Relaxed crystal structures

Mn4O5 (I4/m), relaxed in r2SCAN:
{"group": "I4/m", "cell": {"a": 7.798, "c": 3.56}, "sites": [["Mn", "8h", 0.4049, 0.25, 0], ["O", "8h", 0.1743, 0.3601, 0], ["O", "2b", 0, 0, 0.5]]}

CdMn6O8 (Fm-3m), relaxed in r2SCAN:
{"group": "Fm-3m", "cell": {"a": 8.688}, "sites": [["Cd", "4a", 0, 0, 0], ["Mn", "24d", 0, 0.25, 0.25], ["O", "8c", 0.25, 0.25, 0.25], ["O", "24e", 0.2551, 0, 0]]}

Mn3O4 (Cmcm), relaxed in r2SCAN:
{"group": "Cmcm", "cell": {"a": 2.961, "b": 9.679, "c": 9.634}, "sites": [["Mn", "4c", 0, 0.3864, 0.25], ["Mn", "8f", 0, 0.1334, 0.0717], ["O", "4b", 0, 0.5, 0], ["O", "4c", 0, 0.0468, 0.25], ["O", "8f", 0, 0.2231, 0.6103]]}

Mn5O6 (C2/m), relaxed in r2SCAN:
{"group": "C2/m", "cell": {"a": 5.473, "b": 8.941, "c": 5.453, "beta": 112.78}, "sites": [["Mn", "4g", 0, 0.173, 0], ["Mn", "2c", 0, 0, 0.5], ["Mn", "4h", 0, 0.3408, 0.5], ["O", "4i", 0.2659, 0, 0.2864], ["O", "8j", 0.2899, 0.3116, 0.266]]}

Mn4O5 (P21/m), relaxed in r2SCAN:
{"group": "P2_1/m", "cell": {"a": 3.233, "b": 12.757, "c": 4.908, "beta": 93.74}, "sites": [["Mn", "2a", 0, 0, 0], ["Mn", "2e", 0.1323, 0.25, 0.8983], ["Mn", "4f", 0.4032, 0.6163, 0.568], ["O", "2e", 0.6069, 0.25, 0.6348], ["O", "4f", 0.0449, 0.1365, 0.1735], ["O", "4f", 0.3761, 0.0324, 0.7257]]}

Mn4O5 (P2/c), relaxed in r2SCAN:
{"group": "P2/c", "cell": {"a": 3.201, "b": 4.995, "c": 12.824, "beta": 96.1}, "sites": [["Mn", "2a", 0, 0, 0], ["Mn", "2e", 0, 0.1132, 0.25], ["Mn", "4g", 0.4915, 0.421, 0.6177], ["O", "2f", 0.5, 0.3738, 0.25], ["O", "4g", 0.0284, 0.166, 0.6371], ["O", "4g", 0.3913, 0.268, 0.4691]]}

Mn4O5 (P21/m), relaxed in r2SCAN+U:
{"group": "P2_1/m", "cell": {"a": 3.238, "b": 12.811, "c": 4.959, "beta": 94.16}, "sites": [["Mn", "2a", 0, 0, 0], ["Mn", "2e", 0.1574, 0.25, 0.9006], ["Mn", "4f", 0.3919, 0.6156, 0.5664], ["O", "2e", 0.6273, 0.25, 0.6352], ["O", "4f", 0.0512, 0.1355, 0.1743], ["O", "4f", 0.3699, 0.0335, 0.7242]]}
